Relaxed structures from a DFT study of Ga on W's site at the top of the slip by 1/2[1-11] on (110) in W (Im-3m)

They can include metastable forms and reference structures, such as a clean host or a free molecule. Learned potentials proposed many of the starting structures, and made any amorphous part.

A guest at one site (GaW119), relaxed in r2SCAN with the slip held:
120
Lattice="7.3183 -5.1748 0 1.8296 10.3497 0 0.4574 -1.2937 22.5901" pbc="T T T"
W 5.489 -3.881 1.03
W 1.829 -1.293 1.03
W 4.575 -1.294 1.03
W 7.318 -1.294 1.03
W 0.915 1.294 1.031
W 3.659 1.293 1.03
W 6.403 1.294 1.031
W 2.745 3.882 1.028
W 5.488 3.881 1.03
W 8.233 3.881 1.029
W 1.83 6.468 1.03
W 4.575 6.47 1.033
W 7.32 -5.175 3.275
W 3.66 -2.587 3.275
W 6.402 -2.586 3.275
W 2.747 -0.001 3.275
W 5.488 0 3.275
W 8.234 -0.002 3.275
W 1.829 2.587 3.275
W 4.572 2.588 3.275
W 7.318 2.588 3.273
W 3.659 5.174 3.274
W 6.406 5.174 3.276
W 2.743 7.763 3.275
W 5.487 -3.881 5.515
W 1.834 -1.297 5.514
W 4.574 -1.294 5.531
W 7.314 -1.291 5.513
W 0.915 1.294 5.509
W 3.66 1.294 5.514
W 6.403 1.296 5.512
W 2.744 3.883 5.514
W 5.49 3.881 5.518
W 8.233 3.88 5.513
W 1.829 6.468 5.515
W 4.574 6.467 5.513
W 7.311 -5.189 7.739
W 3.666 -2.592 7.747
W 5.484 0.006 7.747
W 8.229 0.005 7.748
W 1.836 2.601 7.739
W 2.748 7.757 7.748
W 6.425 -2.602 7.767
W 2.722 0.015 7.768
W 4.578 2.585 7.751
W 7.319 2.584 7.752
W 3.66 5.178 7.751
W 6.399 5.176 7.75
W 5.493 -3.875 10.011
W 1.838 -1.34 9.983
W 4.575 -1.292 9.964
W 7.309 -1.249 9.984
Ga 0.917 1.296 9.952
W 3.656 1.285 10.012
W 6.422 1.295 9.998
W 2.722 3.865 9.983
W 5.487 3.881 9.987
W 8.253 3.899 9.985
W 1.831 6.467 10.009
W 4.556 6.467 9.997
W 6.864 -3.858 12.355
W 3.198 -1.283 12.405
W 5.952 -1.302 12.409
W 2.28 1.271 12.355
W 5.031 1.301 12.43
W 7.766 1.288 12.437
W 1.385 3.916 12.441
W 4.118 3.882 12.417
W 6.86 3.878 12.42
W 3.212 6.475 12.434
W 5.949 6.46 12.43
W 2.272 9.02 12.442
W 5.038 -2.591 14.644
W 7.778 -2.594 14.646
W 1.371 0.006 14.645
W 4.108 0.004 14.644
W 6.859 -0.002 14.669
W 3.197 2.592 14.655
W 5.943 2.589 14.663
W 8.69 2.587 14.668
W 2.289 5.174 14.668
W 5.033 5.174 14.663
W 7.781 5.17 14.654
W 4.119 7.764 14.669
W 6.861 -3.88 16.887
W 3.204 -1.293 16.889
W 5.943 -1.295 16.889
W 2.286 1.293 16.887
W 5.028 1.294 16.894
W 7.774 1.292 16.898
W 1.372 3.879 16.895
W 4.116 3.88 16.896
W 6.862 3.882 16.895
W 3.203 6.47 16.898
W 5.949 6.467 16.895
W 2.287 9.058 16.896
W 5.032 -2.587 19.135
W 7.774 -2.589 19.133
W 1.374 0.001 19.133
W 4.116 0 19.135
W 6.861 -0.001 19.134
W 3.201 2.588 19.135
W 5.945 2.586 19.135
W 8.691 2.588 19.136
W 2.286 5.174 19.136
W 5.032 5.176 19.135
W 7.776 5.175 19.135
W 4.117 7.762 19.135
W 6.862 -3.881 21.379
W 3.202 -1.293 21.38
W 5.945 -1.295 21.379
W 2.287 1.294 21.379
W 5.032 1.293 21.379
W 7.775 1.293 21.379
W 1.371 3.881 21.379
W 4.116 3.881 21.38
W 6.86 3.881 21.38
W 3.203 6.469 21.38
W 5.946 6.469 21.38
W 2.288 9.056 21.379

A guest at one site (GaW119), relaxed in r2SCAN with the slip held:
120
Lattice="7.3183 -5.1748 0 1.8296 10.3497 0 0.4574 -1.2937 22.5901" pbc="T T T"
W 5.487 -3.88 1.033
W 1.831 -1.295 1.032
W 4.573 -1.294 1.03
W 7.32 -1.295 1.031
W 0.914 1.293 1.031
W 3.657 1.295 1.032
W 6.403 1.293 1.029
W 2.745 3.882 1.029
W 5.491 3.88 1.032
W 8.234 3.882 1.031
W 1.828 6.471 1.032
W 4.575 6.469 1.03
W 7.319 -5.175 3.271
W 3.659 -2.587 3.29
W 6.401 -2.585 3.269
W 2.747 -0.002 3.27
W 5.49 0.001 3.271
W 8.232 0 3.274
W 1.829 2.586 3.276
W 4.573 2.587 3.275
W 7.318 2.589 3.276
W 3.658 5.174 3.271
W 6.402 5.177 3.27
W 2.748 7.759 3.269
W 5.506 -3.894 5.537
W 1.813 -1.281 5.538
W 4.574 -1.295 5.506
W 7.314 -1.289 5.51
W 0.924 1.306 5.493
W 3.665 1.291 5.511
W 6.4 1.289 5.512
W 2.748 3.886 5.512
W 5.482 3.884 5.511
W 8.226 3.87 5.493
W 1.832 6.464 5.51
W 4.574 6.469 5.506
Ga 7.316 -5.177 7.742
W 3.659 -2.588 7.741
W 6.393 -2.558 7.745
W 2.773 0 7.747
W 5.496 0.004 7.748
W 8.234 0 7.748
W 1.815 2.571 7.738
W 4.574 2.588 7.746
W 7.332 2.604 7.738
W 3.652 5.17 7.748
W 6.375 5.175 7.747
W 2.757 7.734 7.746
W 5.503 -3.903 9.938
W 1.817 -1.274 9.941
W 4.564 -1.301 10.003
W 7.318 -1.29 9.988
W 0.911 1.319 10.01
W 3.668 1.291 9.982
W 6.399 1.298 9.985
W 2.75 3.877 9.987
W 5.48 3.883 9.985
W 8.237 3.858 10.011
W 1.827 6.467 9.986
W 4.583 6.475 10.004
W 6.86 -3.88 12.416
W 3.19 -1.3 12.405
W 5.947 -1.284 12.427
W 2.286 1.293 12.419
W 5.03 1.29 12.421
W 7.78 1.294 12.416
W 1.369 3.879 12.418
W 4.119 3.887 12.423
W 6.862 3.879 12.423
W 3.201 6.461 12.426
W 5.96 6.475 12.403
W 2.284 9.055 12.416
W 5.029 -2.586 14.659
W 7.776 -2.588 14.662
W 1.374 -0.002 14.657
W 4.117 0.001 14.662
W 6.863 0 14.663
W 3.201 2.587 14.662
W 5.947 2.588 14.662
W 8.691 2.588 14.663
W 2.285 5.174 14.664
W 5.03 5.174 14.663
W 7.774 5.178 14.659
W 4.118 7.761 14.659
W 6.86 -3.881 16.895
W 3.201 -1.294 16.896
W 5.946 -1.294 16.896
W 2.287 1.293 16.897
W 5.031 1.294 16.896
W 7.775 1.294 16.898
W 1.373 3.88 16.897
W 4.118 3.881 16.897
W 6.861 3.882 16.897
W 3.202 6.469 16.898
W 5.946 6.469 16.896
W 2.287 9.056 16.895
W 5.031 -2.587 19.137
W 7.775 -2.587 19.137
W 1.372 -0.001 19.136
W 4.117 0 19.136
W 6.861 0 19.136
W 3.202 2.586 19.136
W 5.945 2.588 19.138
W 8.69 2.588 19.137
W 2.288 5.175 19.137
W 5.032 5.175 19.137
W 7.777 5.175 19.136
W 4.117 7.763 19.136
W 6.861 -3.882 21.381
W 3.201 -1.293 21.381
W 5.945 -1.294 21.383
W 2.287 1.295 21.379
W 5.031 1.293 21.38
W 7.776 1.293 21.38
W 1.372 3.881 21.379
W 4.117 3.881 21.383
W 6.861 3.881 21.381
W 3.202 6.469 21.381
W 5.947 6.468 21.38
W 2.288 9.056 21.382

A guest at one site (GaW119), relaxed in r2SCAN with the slip held:
120
Lattice="7.3183 -5.1748 0 1.8296 10.3497 0 0.4574 -1.2937 22.5901" pbc="T T T"
W 5.486 -3.88 1.027
W 1.833 -1.295 1.027
W 4.574 -1.293 1.047
W 7.314 -1.293 1.027
W 0.915 1.294 1.026
W 3.662 1.292 1.027
W 6.405 1.295 1.028
W 2.744 3.879 1.035
W 5.489 3.881 1.032
W 8.234 3.884 1.035
W 1.829 6.468 1.032
W 4.573 6.467 1.029
W 7.307 -5.189 3.248
W 1.839 2.6 3.247
W 3.659 -2.585 3.265
W 6.423 -2.601 3.293
W 2.726 0.013 3.294
W 5.489 -0.001 3.265
W 8.23 0.004 3.273
W 4.58 2.585 3.273
W 7.313 2.582 3.274
W 3.664 5.181 3.275
W 6.397 5.178 3.273
W 2.748 7.759 3.273
W 5.459 -3.879 5.51
W 1.84 -1.318 5.51
W 4.574 -1.293 5.509
W 7.307 -1.271 5.511
Ga 0.916 1.296 5.508
W 3.688 1.291 5.509
W 6.409 1.299 5.509
W 2.731 3.862 5.508
W 5.489 3.88 5.513
W 8.246 3.9 5.508
W 1.829 6.468 5.51
W 4.569 6.463 5.51
W 6.425 -2.604 7.717
W 2.723 0.015 7.717
W 8.23 0.003 7.741
W 4.58 2.584 7.741
W 7.317 2.582 7.743
W 3.661 5.18 7.742
W 6.397 5.179 7.741
W 2.747 7.759 7.741
W 7.313 -5.184 7.768
W 3.66 -2.587 7.752
W 5.488 0 7.751
W 1.835 2.597 7.767
W 5.489 -3.882 9.997
W 1.838 -1.292 9.988
W 4.575 -1.294 9.954
W 7.31 -1.295 9.988
W 0.915 1.293 9.992
W 3.66 1.294 9.996
W 6.404 1.293 9.988
W 2.746 3.879 9.974
W 5.487 3.882 9.974
W 8.231 3.883 9.973
W 1.83 6.468 9.983
W 4.574 6.47 9.989
W 6.86 -3.88 12.426
W 3.206 -1.292 12.416
W 5.942 -1.297 12.417
W 2.287 1.295 12.425
W 5.032 1.297 12.426
W 7.777 1.292 12.421
W 1.37 3.882 12.416
W 4.113 3.878 12.411
W 6.865 3.883 12.41
W 3.201 6.471 12.422
W 5.944 6.464 12.429
W 2.29 9.056 12.418
W 5.031 -2.586 14.664
W 7.774 -2.588 14.663
W 1.374 0 14.663
W 4.117 -0.001 14.663
W 6.861 -0.001 14.663
W 3.202 2.589 14.664
W 5.946 2.588 14.66
W 8.689 2.589 14.663
W 2.288 5.174 14.662
W 5.032 5.174 14.661
W 7.776 5.174 14.663
W 4.116 7.763 14.663
W 6.861 -3.882 16.897
W 3.202 -1.294 16.898
W 5.946 -1.293 16.898
W 2.286 1.294 16.898
W 5.033 1.293 16.897
W 7.776 1.294 16.896
W 1.371 3.882 16.898
W 4.117 3.88 16.896
W 6.859 3.882 16.898
W 3.203 6.468 16.897
W 5.946 6.468 16.897
W 2.287 9.056 16.897
W 5.031 -2.588 19.138
W 7.776 -2.587 19.138
W 1.372 0 19.139
W 4.116 0 19.138
W 6.861 0 19.14
W 3.202 2.588 19.136
W 5.946 2.587 19.136
W 8.69 2.587 19.136
W 2.288 5.175 19.136
W 5.031 5.175 19.141
W 7.776 5.174 19.138
W 4.116 7.762 19.139
W 6.859 -3.88 21.383
W 3.204 -1.295 21.383
W 5.945 -1.295 21.381
W 2.287 1.294 21.383
W 5.028 1.295 21.383
W 7.775 1.292 21.379
W 1.374 3.879 21.383
W 4.117 3.882 21.38
W 6.864 3.88 21.382
W 3.199 6.471 21.383
W 5.947 6.47 21.382
W 2.287 9.056 21.382

A guest at one site (GaW119), relaxed in r2SCAN with the slip held:
120
Lattice="7.3183 -5.1748 0 1.8296 10.3497 0 0.4574 -1.2937 22.5901" pbc="T T T"
W 4.574 -1.295 1.023
W 7.315 -1.29 1.031
W 0.925 1.307 1.007
W 3.664 1.291 1.03
W 6.399 1.288 1.031
W 2.749 3.887 1.03
W 5.484 3.883 1.03
W 8.224 3.869 1.007
W 1.832 6.465 1.03
W 4.574 6.47 1.023
W 5.508 -3.895 1.053
W 1.81 -1.28 1.054
Ga 7.317 -5.178 3.273
W 3.659 -2.587 3.271
W 6.393 -2.564 3.271
W 2.775 -0.002 3.269
W 5.494 0.007 3.271
W 8.234 0 3.271
W 1.816 2.566 3.271
W 4.574 2.588 3.272
W 7.332 2.609 3.271
W 3.654 5.168 3.271
W 6.373 5.179 3.27
W 2.755 7.739 3.272
W 5.508 -3.895 5.485
W 1.81 -1.28 5.485
W 4.574 -1.295 5.516
W 7.315 -1.291 5.508
W 0.926 1.307 5.531
W 3.664 1.292 5.508
W 6.4 1.288 5.508
W 2.749 3.887 5.508
W 5.484 3.883 5.509
W 8.222 3.868 5.532
W 1.833 6.466 5.508
W 4.573 6.47 5.516
W 7.319 -5.175 7.745
W 3.659 -2.588 7.723
W 6.4 -2.586 7.748
W 2.747 -0.004 7.747
W 5.489 0.001 7.742
W 8.233 0 7.741
W 1.83 2.586 7.738
W 4.574 2.588 7.741
W 7.318 2.588 7.738
W 3.659 5.175 7.742
W 6.4 5.179 7.747
W 2.748 7.761 7.749
W 5.487 -3.881 9.981
W 1.832 -1.296 9.98
W 4.574 -1.296 9.988
W 7.32 -1.296 9.98
W 0.914 1.294 9.983
W 3.657 1.296 9.982
W 6.403 1.294 9.986
W 2.744 3.883 9.986
W 5.491 3.879 9.981
W 8.234 3.88 9.983
W 1.828 6.472 9.982
W 4.574 6.47 9.988
W 6.861 -3.88 12.42
W 3.2 -1.293 12.422
W 5.945 -1.293 12.418
W 2.287 1.293 12.422
W 5.032 1.292 12.42
W 7.776 1.292 12.422
W 1.373 3.879 12.42
W 4.116 3.882 12.42
W 6.86 3.882 12.421
W 3.202 6.469 12.421
W 5.947 6.469 12.422
W 2.288 9.057 12.419
W 5.031 -2.588 14.664
W 7.775 -2.586 14.664
W 1.371 0 14.663
W 4.118 0 14.663
W 6.861 0 14.661
W 3.202 2.587 14.662
W 5.945 2.588 14.665
W 8.69 2.587 14.662
W 2.288 5.175 14.663
W 5.032 5.175 14.663
W 7.776 5.174 14.663
W 4.117 7.762 14.663
W 6.861 -3.881 16.899
W 3.2 -1.293 16.899
W 5.945 -1.294 16.901
W 2.287 1.295 16.897
W 5.032 1.293 16.897
W 7.776 1.293 16.897
W 1.372 3.88 16.897
W 4.116 3.882 16.901
W 6.862 3.88 16.899
W 3.201 6.469 16.899
W 5.946 6.468 16.899
W 2.287 9.056 16.899
W 5.031 -2.588 19.138
W 7.778 -2.589 19.139
W 1.371 -0.001 19.14
W 4.114 0.001 19.14
W 6.86 -0.001 19.138
W 3.202 2.588 19.137
W 5.949 2.587 19.14
W 8.691 2.587 19.139
W 2.286 5.177 19.14
W 5.032 5.175 19.138
W 7.774 5.176 19.14
W 4.119 7.761 19.14
W 6.857 -3.879 21.378
W 3.205 -1.296 21.379
W 5.947 -1.293 21.38
W 2.286 1.292 21.385
W 5.031 1.294 21.384
W 7.776 1.295 21.384
W 1.372 3.881 21.384
W 4.116 3.88 21.38
W 6.858 3.884 21.378
W 3.205 6.467 21.378
W 5.946 6.468 21.399
W 2.287 9.056 21.378

A guest at one site (GaW119), relaxed in r2SCAN with the slip held:
120
Lattice="7.3183 -5.1748 0 1.8296 10.3497 0 0.4574 -1.2937 22.5901" pbc="T T T"
W 5.459 -3.879 1.029
W 1.84 -1.318 1.028
W 4.574 -1.294 1.028
W 7.307 -1.269 1.029
Ga 0.916 1.297 1.027
W 3.689 1.291 1.027
W 6.408 1.3 1.028
W 2.73 3.86 1.028
W 5.488 3.88 1.028
W 8.248 3.902 1.028
W 1.829 6.468 1.028
W 4.57 6.463 1.028
W 6.422 -2.601 3.248
W 2.725 0.013 3.247
W 7.307 -5.188 3.292
W 3.659 -2.586 3.276
W 5.489 -0.001 3.276
W 8.23 0.004 3.269
W 1.84 2.6 3.291
W 4.58 2.585 3.269
W 7.314 2.582 3.269
W 3.664 5.18 3.269
W 6.398 5.177 3.269
W 2.747 7.759 3.269
W 5.486 -3.879 5.511
W 1.832 -1.294 5.512
W 4.574 -1.294 5.492
W 7.316 -1.292 5.512
W 0.914 1.294 5.512
W 3.662 1.291 5.511
W 6.404 1.295 5.509
W 2.744 3.879 5.505
W 5.489 3.881 5.506
W 8.234 3.882 5.504
W 1.83 6.468 5.507
W 4.574 6.467 5.509
W 7.318 -5.174 7.742
W 3.66 -2.586 7.744
W 6.401 -2.586 7.741
W 2.747 -0.001 7.74
W 5.488 -0.001 7.743
W 8.234 -0.003 7.74
W 1.83 2.587 7.742
W 4.572 2.589 7.74
W 7.318 2.587 7.744
W 3.66 5.176 7.744
W 6.406 5.173 7.741
W 2.742 7.764 7.74
W 5.489 -3.881 9.985
W 1.829 -1.294 9.985
W 4.574 -1.293 9.984
W 7.319 -1.292 9.985
W 0.914 1.292 9.984
W 3.659 1.293 9.984
W 6.404 1.295 9.979
W 2.746 3.879 9.987
W 5.49 3.882 9.987
W 8.232 3.881 9.988
W 1.829 6.469 9.986
W 4.574 6.468 9.98
W 6.862 -3.879 12.422
W 3.202 -1.295 12.42
W 5.946 -1.294 12.422
W 2.287 1.295 12.422
W 5.033 1.294 12.421
W 7.777 1.291 12.421
W 1.371 3.882 12.424
W 4.116 3.882 12.422
W 6.86 3.881 12.425
W 3.201 6.469 12.423
W 5.946 6.467 12.42
W 2.286 9.057 12.423
W 5.031 -2.587 14.666
W 7.776 -2.588 14.665
W 1.372 0 14.665
W 4.116 0.001 14.664
W 6.86 0 14.667
W 3.202 2.588 14.664
W 5.946 2.587 14.663
W 8.69 2.587 14.664
W 2.287 5.176 14.663
W 5.032 5.175 14.669
W 7.776 5.174 14.665
W 4.117 7.762 14.664
W 6.859 -3.88 16.901
W 3.204 -1.295 16.901
W 5.945 -1.294 16.898
W 2.287 1.293 16.9
W 5.029 1.295 16.901
W 7.775 1.293 16.898
W 1.373 3.878 16.901
W 4.117 3.882 16.898
W 6.863 3.88 16.901
W 3.2 6.47 16.901
W 5.947 6.47 16.898
W 2.287 9.057 16.9
W 7.773 -2.586 19.135
W 1.372 0 19.135
W 4.119 -0.003 19.134
W 6.863 0.002 19.137
W 3.2 2.586 19.142
W 5.946 2.587 19.141
W 8.692 2.59 19.143
W 2.287 5.175 19.14
W 5.03 5.173 19.138
W 7.773 5.177 19.135
W 4.119 7.76 19.135
W 5.031 -2.587 19.155
W 6.882 -3.895 21.404
W 3.182 -1.28 21.404
W 5.946 -1.295 21.373
W 2.297 1.307 21.357
W 5.037 1.291 21.381
W 7.77 1.288 21.382
W 1.369 3.885 21.382
W 4.121 3.887 21.382
W 6.855 3.884 21.382
W 3.205 6.465 21.382
W 5.946 6.47 21.374
W 2.276 9.041 21.359
